Relaxed surfaces of GaVO4 (P3121)

Miller indices refer to the conventional cell with roughly a = 5.2 Å, c = 11.8 Å. A slab's termination, or an adsorbate's site, needn't be the most stable one. Unless it was free, the lattice is the bulk crystal's, which may come from another functional.

A (01-12) slab (18 Ga, 72 O and 18 V atoms), relaxed in r2SCAN with the first 44 atoms held:
108
Lattice="10.5221 0 0 0 14.7638 0 0 0 25.9507" pbc="T T F"
O 1.41 1.875 9.488
O 6.671 1.875 9.488
O 4.011 9.235 9.614
O 9.273 9.235 9.614
O 1.381 11.388 10.25
O 6.642 11.388 10.25
O 4.04 3.984 10.376
O 9.301 3.984 10.376
Ga 1.432 1.531 11.286
Ga 6.693 1.531 11.286
O 0.759 5.664 11.335
O 6.02 5.664 11.335
V 4.066 8.916 11.29
V 9.327 8.916 11.29
O 3.449 13.163 11.33
O 8.71 13.163 11.33
O 0.402 0.062 11.65
O 5.663 0.062 11.65
O 3.121 7.529 11.605
O 8.382 7.529 11.605
V 5.022 4.335 11.724
V 10.283 4.335 11.724
Ga 2.397 11.717 11.724
Ga 7.658 11.717 11.724
O 3.121 1.141 11.843
O 8.382 1.141 11.843
O 0.402 8.609 11.799
O 5.663 8.609 11.799
O 0.759 3.007 12.113
O 6.02 3.007 12.113
O 3.449 10.272 12.118
O 8.71 10.272 12.118
Ga 1.432 7.14 12.162
Ga 6.693 7.14 12.162
V 4.066 14.519 12.159
V 9.327 14.519 12.159
O 4.04 4.687 13.073
O 9.301 4.687 13.073
O 1.381 12.047 13.199
O 6.642 12.047 13.199
O 4.011 14.2 13.835
O 9.273 14.2 13.835
O 1.41 6.796 13.961
O 6.671 6.796 13.961
O 0.566 7.59 7.066
O 5.828 7.591 7.066
O 2.607 0.317 7.261
O 7.866 0.318 7.262
O 3.414 2.992 7.803
O 8.676 2.99 7.803
O 0.764 10.407 7.797
O 6.024 10.408 7.797
O 2.965 5.987 8.031
O 8.226 5.985 8.031
O 2.765 12.35 8.119
O 8.025 12.351 8.119
V 1.323 6.499 8.177
V 6.584 6.499 8.177
Ga 3.747 13.888 8.241
Ga 9.008 13.887 8.244
O 0.397 5.081 8.309
O 5.658 5.082 8.309
O 0.142 13.132 8.319
O 5.403 13.134 8.321
V 2.781 1.54 8.467
V 8.042 1.54 8.467
Ga 0.16 8.823 8.464
Ga 5.421 8.823 8.464
Ga 3.942 4.539 8.614
Ga 9.204 4.538 8.614
V 1.225 11.836 8.613
V 6.485 11.837 8.614
O 3.913 0.628 9.38
O 9.174 0.626 9.381
O 1.178 7.593 9.495
O 6.439 7.593 9.495
O 1.177 1.079 13.954
O 6.437 1.079 13.954
O 3.913 8.045 14.068
O 9.175 8.045 14.068
Ga 3.942 4.133 14.835
Ga 9.203 4.134 14.835
V 1.227 11.598 14.835
V 6.487 11.598 14.835
V 2.781 7.132 14.981
V 8.042 7.132 14.982
Ga 0.16 14.611 14.985
Ga 5.42 14.611 14.986
O 0.396 3.59 15.141
O 5.656 3.588 15.142
O 0.144 10.301 15.131
O 5.406 10.3 15.131
Ga 3.75 9.548 15.207
Ga 9.01 9.549 15.205
V 1.322 2.173 15.272
V 6.584 2.173 15.272
O 2.767 11.085 15.327
O 8.028 11.087 15.328
O 2.964 2.686 15.418
O 8.225 2.687 15.417
O 3.416 5.681 15.644
O 8.677 5.682 15.645
O 0.765 13.027 15.651
O 6.024 13.026 15.651
O 2.608 8.355 16.188
O 7.867 8.355 16.187
O 0.567 1.08 16.382
O 5.829 1.079 16.383

A (01-12) slab with H2O added as an adsorbate (18 Ga, 2 H, 73 O and 18 V atoms), relaxed in r2SCAN with the first 32 atoms held:
111
Lattice="10.5221 0 0 0 14.7638 0 0 0 25.9507" pbc="T T F"
O 0.566 7.59 7.067
O 5.828 7.591 7.067
O 2.607 0.317 7.262
O 7.866 0.318 7.263
O 3.414 2.992 7.805
O 8.676 2.99 7.804
O 0.764 10.407 7.798
O 6.024 10.408 7.798
O 2.965 5.987 8.033
O 8.226 5.985 8.033
O 2.765 12.35 8.12
O 8.025 12.351 8.12
V 1.323 6.499 8.178
V 6.584 6.499 8.178
Ga 3.747 13.888 8.243
Ga 9.008 13.887 8.245
O 0.397 5.081 8.31
O 5.658 5.082 8.31
O 0.142 13.132 8.32
O 5.403 13.134 8.322
V 2.781 1.54 8.468
V 8.042 1.54 8.468
Ga 0.16 8.823 8.465
Ga 5.421 8.823 8.465
Ga 3.942 4.539 8.615
Ga 9.204 4.538 8.615
V 1.225 11.836 8.614
V 6.485 11.837 8.615
O 3.913 0.628 9.381
O 9.174 0.626 9.382
O 1.178 7.593 9.496
O 6.439 7.593 9.496
O 1.431 1.775 9.497
O 6.704 1.789 9.508
O 3.989 9.136 9.546
O 9.249 9.132 9.545
O 1.18 11.501 10.279
O 6.463 11.524 10.283
O 3.768 4.336 10.431
O 8.986 4.34 10.421
Ga 1.25 1.563 11.329
Ga 6.513 1.555 11.334
V 3.947 8.933 11.27
V 9.209 8.943 11.272
O 3.022 7.549 11.613
O 8.28 7.564 11.629
O 3.176 13.245 11.566
O 0.196 0.096 11.734
O 5.492 0.069 11.669
O 8.425 13.248 11.734
V 4.714 4.426 11.85
V 9.953 4.438 11.825
O 0.438 5.811 11.805
O 0.287 8.779 11.827
O 5.545 8.774 11.829
Ga 7.392 11.744 11.833
Ga 2.169 11.75 11.783
O 2.952 1.246 11.945
O 0.444 3.084 11.9
O 5.741 3.083 11.935
O 5.706 5.81 11.869
O 8.193 1.244 12.036
O 3.238 10.301 12.013
O 8.509 10.318 12.007
Ga 1.317 7.322 12.277
Ga 6.584 7.333 12.315
V 3.907 14.639 12.265
V 9.155 14.655 12.376
O 3.643 4.429 13.189
O 8.895 4.47 13.168
O 6.207 11.81 13.233
O 1.004 11.882 13.216
O 1.199 1.458 14.034
O 3.998 14.449 13.963
O 6.267 1.321 14.146
O 1.611 7.279 14.109
O 6.897 7.343 14.142
O 9.33 14.507 14.105
O 4.149 8.327 14.186
O 9.43 8.402 14.203
V 1.339 11.79 14.872
V 6.528 11.768 14.905
Ga 3.909 4.291 15
Ga 9.105 4.289 14.982
O 2.938 11.272 15.018
Ga 0.299 0.119 15.053
V 2.99 7.447 15.1
V 8.29 7.493 15.118
O 8.175 11.358 15.071
O 0.357 3.876 15.244
Ga 5.239 0.066 15.305
O 5.641 3.829 15.276
V 1.294 2.473 15.417
Ga 3.976 9.796 15.372
Ga 9.209 9.884 15.369
V 6.532 2.376 15.45
O 1.249 13.399 15.543
O 6.243 13.308 15.554
O 8.183 2.865 15.65
O 3.545 5.937 15.69
O 8.82 5.957 15.67
O 5.569 10.566 15.686
O 0.296 10.682 15.657
O 2.916 2.932 15.75
H 2.881 14.104 16.248
O 2.85 8.644 16.349
O 8.161 8.678 16.378
O 0.595 1.315 16.496
O 5.833 1.345 16.633
O 3.74 14.396 16.619
H 3.585 0.344 17.252

A (01-12) slab with H2O added as an adsorbate (18 Ga, 2 H, 73 O and 18 V atoms), relaxed in r2SCAN with the first 32 atoms held:
111
Lattice="10.5221 0 0 0 14.7638 0 0 0 25.9507" pbc="T T F"
O 0.566 7.59 7.067
O 5.828 7.591 7.067
O 2.607 0.317 7.262
O 7.866 0.318 7.263
O 3.414 2.992 7.805
O 8.676 2.99 7.804
O 0.764 10.407 7.798
O 6.024 10.408 7.798
O 2.965 5.987 8.033
O 8.226 5.985 8.033
O 2.765 12.35 8.12
O 8.025 12.351 8.12
V 1.323 6.499 8.178
V 6.584 6.499 8.178
Ga 3.747 13.888 8.243
Ga 9.008 13.887 8.245
O 0.397 5.081 8.31
O 5.658 5.082 8.31
O 0.142 13.132 8.32
O 5.403 13.134 8.322
V 2.781 1.54 8.468
V 8.042 1.54 8.468
Ga 0.16 8.823 8.465
Ga 5.421 8.823 8.465
Ga 3.942 4.539 8.615
Ga 9.204 4.538 8.615
V 1.225 11.836 8.614
V 6.485 11.837 8.615
O 3.913 0.628 9.381
O 9.174 0.626 9.382
O 1.178 7.593 9.496
O 6.439 7.593 9.496
O 1.434 1.791 9.5
O 6.684 1.775 9.489
O 9.247 9.105 9.547
O 4.007 9.106 9.564
O 1.194 11.544 10.293
O 6.475 11.509 10.277
O 8.925 4.247 10.401
O 3.716 4.352 10.422
Ga 1.242 1.59 11.328
Ga 6.483 1.57 11.315
V 3.928 8.918 11.29
V 9.204 8.918 11.275
O 0.415 5.765 11.551
O 3.018 7.521 11.629
O 0.213 0.116 11.737
O 5.455 0.094 11.725
O 8.247 7.558 11.652
O 3.136 13.277 11.72
O 8.464 13.275 11.664
V 4.653 4.431 11.844
V 9.919 4.432 11.778
O 0.265 8.705 11.837
Ga 2.136 11.754 11.846
Ga 7.459 11.762 11.787
O 0.398 3.073 11.94
O 5.666 3.077 11.91
O 5.672 5.795 11.863
O 5.491 8.751 11.947
O 2.941 1.284 11.968
O 8.19 1.278 11.952
O 3.248 10.323 11.952
O 8.547 10.324 11.994
Ga 1.318 7.219 12.217
Ga 6.559 7.304 12.322
V 3.879 14.686 12.349
V 9.151 14.697 12.329
O 3.556 4.446 13.161
O 8.89 4.598 13.15
O 6.258 11.921 13.159
O 1.11 11.784 13.363
O 6.423 1.438 14.045
O 1.257 6.884 14.033
O 1.19 1.421 14.088
O 4.007 14.582 14.076
O 9.253 14.59 14.059
O 6.81 7.307 14.172
H 0.432 7.311 14.319
O 9.36 8.386 14.262
O 3.059 8.653 14.338
V 6.525 11.762 14.827
Ga 3.765 4.362 14.978
Ga 9.084 4.356 14.953
O 8.159 11.327 15.039
Ga 0.193 0.142 15.099
Ga 5.499 0.115 15.082
V 1.277 11.775 15.061
O 0.306 3.886 15.204
O 5.523 3.894 15.183
V 8.185 7.503 15.163
V 1.234 2.477 15.444
V 6.473 2.494 15.398
O 5.545 10.508 15.432
Ga 3.858 9.853 15.486
Ga 9.17 9.867 15.462
O 2.872 11.415 15.5
V 2.602 7.52 15.649
O 0.903 13.337 15.643
O 6.22 13.287 15.558
O 8.08 3.029 15.706
O 3.364 6.003 15.662
O 8.836 6.009 15.718
O 2.831 3.008 15.792
O 0.267 10.578 15.778
H 0.464 6.736 16.433
O 8.038 8.683 16.41
O 0.445 1.379 16.513
O 5.75 1.365 16.482
O 1.028 7.522 16.506
O 3.47 8.532 16.753

A (01-12) slab with H2O added as an adsorbate (18 Ga, 2 H, 73 O and 18 V atoms), relaxed in r2SCAN with the first 32 atoms held:
111
Lattice="10.5221 0 0 0 14.7638 0 0 0 25.9507" pbc="T T F"
O 0.566 7.59 7.067
O 5.828 7.591 7.067
O 2.607 0.317 7.262
O 7.866 0.318 7.263
O 3.414 2.992 7.805
O 8.676 2.99 7.804
O 0.764 10.407 7.798
O 6.024 10.408 7.798
O 2.965 5.987 8.033
O 8.226 5.985 8.033
O 2.765 12.35 8.12
O 8.025 12.351 8.12
V 1.323 6.499 8.178
V 6.584 6.499 8.178
Ga 3.747 13.888 8.243
Ga 9.008 13.887 8.245
O 0.397 5.081 8.31
O 5.658 5.082 8.31
O 0.142 13.132 8.32
O 5.403 13.134 8.322
V 2.781 1.54 8.468
V 8.042 1.54 8.468
Ga 0.16 8.823 8.465
Ga 5.421 8.823 8.465
Ga 3.942 4.539 8.615
Ga 9.204 4.538 8.615
V 1.225 11.836 8.614
V 6.485 11.837 8.615
O 3.913 0.628 9.381
O 9.174 0.626 9.382
O 1.178 7.593 9.496
O 6.439 7.593 9.496
O 1.431 1.775 9.496
O 6.704 1.789 9.507
O 3.99 9.138 9.546
O 9.249 9.131 9.545
O 1.18 11.501 10.278
O 6.464 11.526 10.283
O 3.767 4.339 10.432
O 8.987 4.335 10.421
Ga 1.25 1.561 11.328
Ga 6.512 1.556 11.333
V 3.948 8.933 11.27
V 9.207 8.943 11.272
O 3.023 7.549 11.61
O 8.278 7.564 11.63
O 3.176 13.243 11.562
O 0.194 0.097 11.736
O 5.494 0.068 11.664
O 8.423 13.25 11.738
V 9.957 4.436 11.822
O 0.443 5.807 11.793
O 0.285 8.777 11.825
O 5.545 8.774 11.83
Ga 7.391 11.745 11.835
Ga 2.169 11.75 11.783
O 2.953 1.245 11.944
O 0.445 3.081 11.904
O 5.744 3.085 11.931
V 4.713 4.426 11.851
O 5.702 5.812 11.875
O 8.192 1.245 12.036
O 3.237 10.3 12.013
O 8.509 10.319 12.006
Ga 1.317 7.32 12.27
Ga 6.582 7.334 12.318
V 3.909 14.637 12.26
V 9.153 14.657 12.378
O 3.643 4.421 13.191
O 8.902 4.477 13.168
O 6.205 11.809 13.233
O 1.004 11.885 13.216
O 1.203 1.452 14.04
O 4.003 14.446 13.955
O 6.259 1.324 14.143
O 1.609 7.272 14.102
O 6.897 7.343 14.144
O 9.325 14.512 14.108
O 4.145 8.322 14.184
O 9.428 8.407 14.203
V 1.336 11.792 14.873
V 6.519 11.766 14.907
Ga 3.91 4.287 15.002
Ga 9.113 4.291 14.981
O 2.934 11.27 15.021
Ga 0.292 0.12 15.058
V 2.985 7.442 15.096
V 8.291 7.494 15.119
O 8.167 11.361 15.077
O 0.362 3.872 15.246
Ga 5.232 0.07 15.308
O 5.642 3.83 15.279
V 6.536 2.377 15.446
V 1.298 2.468 15.422
Ga 3.97 9.791 15.37
Ga 9.203 9.888 15.371
O 1.247 13.401 15.543
O 8.188 2.865 15.639
O 6.223 13.304 15.558
O 3.54 5.933 15.688
O 8.827 5.959 15.669
O 5.565 10.558 15.683
O 0.291 10.687 15.655
O 2.921 2.926 15.755
H 2.872 14.105 16.232
O 2.843 8.639 16.345
O 8.16 8.678 16.38
O 0.597 1.312 16.503
O 5.846 1.347 16.631
O 3.714 14.438 16.608
H 3.52 0.411 17.2

A (01-12) slab with NH3 added as an adsorbate (18 Ga, 3 H, 1 N, 72 O and 18 V atoms), relaxed in r2SCAN with the first 32 atoms held:
112
Lattice="10.5221 0 0 0 14.7638 0 0 0 25.9507" pbc="T T F"
O 0.566 7.59 7.067
O 5.828 7.591 7.067
O 2.607 0.317 7.262
O 7.866 0.318 7.263
O 3.414 2.992 7.805
O 8.676 2.99 7.804
O 0.764 10.407 7.798
O 6.024 10.408 7.798
O 2.965 5.987 8.033
O 8.226 5.985 8.033
O 2.765 12.35 8.12
O 8.025 12.351 8.12
V 1.323 6.499 8.178
V 6.584 6.499 8.178
Ga 3.747 13.888 8.243
Ga 9.008 13.887 8.245
O 0.397 5.081 8.31
O 5.658 5.082 8.31
O 0.142 13.132 8.32
O 5.403 13.134 8.322
V 2.781 1.54 8.468
V 8.042 1.54 8.468
Ga 0.16 8.823 8.465
Ga 5.421 8.823 8.465
Ga 3.942 4.539 8.615
Ga 9.204 4.538 8.615
V 1.225 11.836 8.614
V 6.485 11.837 8.615
O 3.913 0.628 9.381
O 9.174 0.626 9.382
O 1.178 7.593 9.496
O 6.439 7.593 9.496
O 1.371 1.773 9.418
O 6.698 1.804 9.498
O 9.236 9.105 9.531
O 3.999 9.132 9.556
O 1.152 11.476 10.27
O 6.488 11.554 10.287
O 3.768 4.294 10.437
O 9.012 4.27 10.411
Ga 1.101 1.49 11.19
Ga 6.503 1.577 11.316
V 3.952 8.918 11.283
V 9.193 8.915 11.261
O 3.22 13.185 11.257
O 5.454 0.111 11.632
O 3.024 7.534 11.608
O 8.26 7.538 11.615
O 0.092 0.054 11.732
O 0.527 5.738 11.706
Ga 2.19 11.747 11.744
V 10 4.402 11.8
O 0.273 8.737 11.801
O 5.546 8.741 11.845
V 4.698 4.409 11.876
O 5.7 5.782 11.851
Ga 7.345 11.699 11.896
O 2.727 1.115 12.039
O 0.429 2.99 11.955
O 5.713 3.053 11.994
O 3.24 10.295 12.009
O 8.515 10.308 11.981
O 8.328 13.244 11.999
O 8.125 1.247 12.114
V 3.865 14.527 12.12
Ga 1.312 7.286 12.251
Ga 6.58 7.297 12.339
V 9.098 14.677 12.51
O 8.962 4.547 13.131
O 3.664 4.434 13.245
O 6.12 11.638 13.246
O 1.116 12.021 13.209
H 2.109 1.239 13.375
O 3.914 14.123 13.735
O 1.542 7.244 14.083
O 9.353 8.397 14.128
O 1.484 1.33 14.184
O 6.867 7.262 14.162
O 4.037 8.418 14.177
O 9.403 14.693 14.212
O 5.986 1.235 14.665
Ga 9.158 4.284 14.947
V 6.455 11.67 14.927
V 1.317 11.814 14.89
O 0.477 3.884 15.082
Ga 4.056 4.438 15.061
V 2.904 7.511 15.086
V 8.291 7.46 15.098
O 2.933 11.368 15.147
O 8.134 11.352 15.099
Ga 0.363 0.144 15.231
O 5.764 4.014 15.31
Ga 9.168 9.87 15.319
Ga 4.918 14.668 15.295
Ga 3.895 9.838 15.438
V 1.438 2.587 15.519
O 0.304 10.586 15.503
O 6.059 13.189 15.517
O 8.316 2.844 15.563
O 8.926 5.957 15.634
V 6.582 2.515 15.716
O 3.552 6.058 15.699
O 1.014 13.301 15.699
O 5.552 10.451 15.751
O 2.963 3.172 15.92
O 2.722 8.685 16.349
O 8.182 8.639 16.36
N 3.59 0.234 16.524
O 0.58 1.5 16.52
H 3.238 14.15 16.955
O 6.22 2.077 17.204
H 3.937 0.833 17.267

A (01-12) slab with NH3 added as an adsorbate (18 Ga, 3 H, 1 N, 72 O and 18 V atoms), relaxed in r2SCAN with the first 32 atoms held:
112
Lattice="10.5221 0 0 0 14.7638 0 0 0 25.9507" pbc="T T F"
O 0.566 7.59 7.067
O 5.828 7.591 7.067
O 2.607 0.317 7.262
O 7.866 0.318 7.263
O 3.414 2.992 7.805
O 8.676 2.99 7.804
O 0.764 10.407 7.798
O 6.024 10.408 7.798
O 2.965 5.987 8.033
O 8.226 5.985 8.033
O 2.765 12.35 8.12
O 8.025 12.351 8.12
V 1.323 6.499 8.178
V 6.584 6.499 8.178
Ga 3.747 13.888 8.243
Ga 9.008 13.887 8.245
O 0.397 5.081 8.31
O 5.658 5.082 8.31
O 0.142 13.132 8.32
O 5.403 13.134 8.322
V 2.781 1.54 8.468
V 8.042 1.54 8.468
Ga 0.16 8.823 8.465
Ga 5.421 8.823 8.465
Ga 3.942 4.539 8.615
Ga 9.204 4.538 8.615
V 1.225 11.836 8.614
V 6.485 11.837 8.615
O 3.913 0.628 9.381
O 9.174 0.626 9.382
O 1.178 7.593 9.496
O 6.439 7.593 9.496
O 1.423 1.773 9.486
O 6.695 1.797 9.498
O 9.242 9.125 9.537
O 4.006 9.158 9.56
O 1.17 11.481 10.274
O 6.465 11.536 10.286
O 3.799 4.323 10.439
O 8.964 4.309 10.411
Ga 1.218 1.558 11.316
Ga 6.517 1.577 11.314
V 3.965 8.937 11.282
V 9.207 8.949 11.267
O 3.209 13.227 11.356
O 3.034 7.552 11.592
O 8.281 7.571 11.635
O 0.16 0.104 11.738
O 5.508 0.091 11.699
O 0.475 5.8 11.676
Ga 2.201 11.757 11.747
V 9.967 4.451 11.789
O 0.29 8.782 11.8
O 5.557 8.762 11.85
Ga 7.379 11.742 11.847
O 8.388 13.265 11.805
O 2.929 1.213 11.904
O 0.434 3.079 11.905
V 4.733 4.422 11.87
O 5.735 5.799 11.877
O 5.745 3.063 11.993
O 3.257 10.307 12.03
O 8.519 10.336 11.993
O 8.159 1.258 12.089
Ga 1.317 7.312 12.213
V 3.885 14.598 12.152
Ga 6.597 7.323 12.351
V 9.134 14.673 12.422
O 8.948 4.575 13.147
O 3.675 4.445 13.215
O 6.177 11.767 13.237
O 1.1 11.978 13.21
O 3.88 14.27 13.837
O 1.255 1.457 14.019
O 1.544 7.225 14.05
O 9.346 14.551 14.142
O 6.915 7.349 14.173
O 4.077 8.277 14.164
O 9.414 8.489 14.166
O 6.174 1.278 14.623
V 6.465 11.674 14.914
V 1.379 11.856 14.879
Ga 3.991 4.322 15.032
Ga 9.21 4.375 14.957
Ga 0.329 0.164 15.074
O 0.482 3.948 15.135
V 2.898 7.416 15.072
V 8.331 7.547 15.115
O 2.974 11.313 15.085
O 8.13 11.379 15.11
Ga 5.13 14.674 15.118
O 5.732 4.004 15.324
Ga 3.908 9.753 15.343
V 1.354 2.518 15.369
Ga 9.225 9.939 15.369
O 8.957 6.047 15.647
O 5.569 10.398 15.636
O 0.311 10.736 15.61
O 6.036 13.163 15.623
O 1.216 13.423 15.588
V 6.634 2.576 15.74
O 3.002 2.911 15.733
O 8.335 2.979 15.668
O 3.444 5.927 15.707
O 2.738 8.634 16.301
O 8.218 8.715 16.393
O 0.624 1.413 16.474
H 3.662 1.291 16.587
N 4.035 0.342 16.709
H 3.26 14.461 16.843
O 6.219 2.061 17.203
H 4.623 0.371 17.539

A (01-12) slab (18 Ga, 72 O and 18 V atoms), relaxed in r2SCAN with the first 32 atoms held:
108
Lattice="10.5221 0 0 0 14.7638 0 0 0 25.9507" pbc="T T F"
O 0.566 7.59 7.067
O 5.828 7.591 7.067
O 2.607 0.317 7.262
O 7.866 0.318 7.263
O 3.414 2.992 7.805
O 8.676 2.99 7.804
O 0.764 10.407 7.798
O 6.024 10.408 7.798
O 2.965 5.987 8.033
O 8.226 5.985 8.033
O 2.765 12.35 8.12
O 8.025 12.351 8.12
V 1.323 6.499 8.178
V 6.584 6.499 8.178
Ga 3.747 13.888 8.243
Ga 9.008 13.887 8.245
O 0.397 5.081 8.31
O 5.658 5.082 8.31
O 0.142 13.132 8.32
O 5.403 13.134 8.322
V 2.781 1.54 8.468
V 8.042 1.54 8.468
Ga 0.16 8.823 8.465
Ga 5.421 8.823 8.465
Ga 3.942 4.539 8.615
Ga 9.204 4.538 8.615
V 1.225 11.836 8.614
V 6.485 11.837 8.615
O 3.913 0.628 9.381
O 9.174 0.626 9.382
O 1.178 7.593 9.496
O 6.439 7.593 9.496
O 1.432 1.775 9.499
O 6.693 1.776 9.499
O 3.986 9.127 9.543
O 9.247 9.127 9.543
O 1.201 11.53 10.283
O 6.462 11.529 10.284
O 3.731 4.339 10.424
O 8.992 4.339 10.424
Ga 1.243 1.56 11.328
Ga 6.504 1.56 11.329
V 3.938 8.931 11.27
V 9.199 8.931 11.27
O 3.008 7.551 11.62
O 8.269 7.551 11.62
O 0.211 0.082 11.73
O 5.472 0.083 11.73
V 4.684 4.429 11.838
V 9.945 4.428 11.837
O 0.425 5.803 11.836
O 5.687 5.803 11.838
O 0.275 8.767 11.827
O 5.536 8.767 11.827
Ga 2.137 11.742 11.831
Ga 7.398 11.742 11.831
O 3.156 13.252 11.752
O 8.417 13.252 11.751
O 0.439 3.075 11.912
O 5.699 3.075 11.913
O 2.951 1.257 11.954
O 8.213 1.258 11.954
O 3.237 10.307 12
O 8.499 10.308 12
Ga 1.309 7.318 12.299
Ga 6.57 7.319 12.3
V 3.896 14.675 12.356
V 9.157 14.675 12.355
O 3.615 4.444 13.177
O 8.877 4.443 13.177
O 0.94 11.808 13.228
O 6.202 11.81 13.229
O 1.239 1.416 14.05
O 6.502 1.415 14.05
O 1.603 7.291 14.128
O 6.864 7.293 14.128
O 4.033 14.601 14.085
O 9.295 14.599 14.084
O 4.123 8.382 14.185
O 9.384 8.383 14.186
V 1.269 11.752 14.895
V 6.53 11.752 14.896
Ga 3.888 4.315 14.989
Ga 9.149 4.316 14.989
O 2.907 11.323 15.047
O 8.168 11.324 15.048
Ga 0.271 0.128 15.075
Ga 5.533 0.128 15.075
V 2.992 7.477 15.106
V 8.253 7.478 15.107
O 0.389 3.87 15.181
O 5.65 3.87 15.178
V 1.314 2.461 15.415
V 6.575 2.461 15.415
Ga 3.931 9.846 15.382
Ga 9.192 9.847 15.383
O 1.023 13.314 15.548
O 6.283 13.314 15.55
O 3.577 5.969 15.676
O 8.837 5.97 15.676
O 0.291 10.583 15.683
O 5.552 10.582 15.683
O 2.922 2.962 15.757
O 8.183 2.963 15.758
O 2.847 8.659 16.365
O 8.108 8.66 16.367
O 0.544 1.353 16.489
O 5.805 1.354 16.489
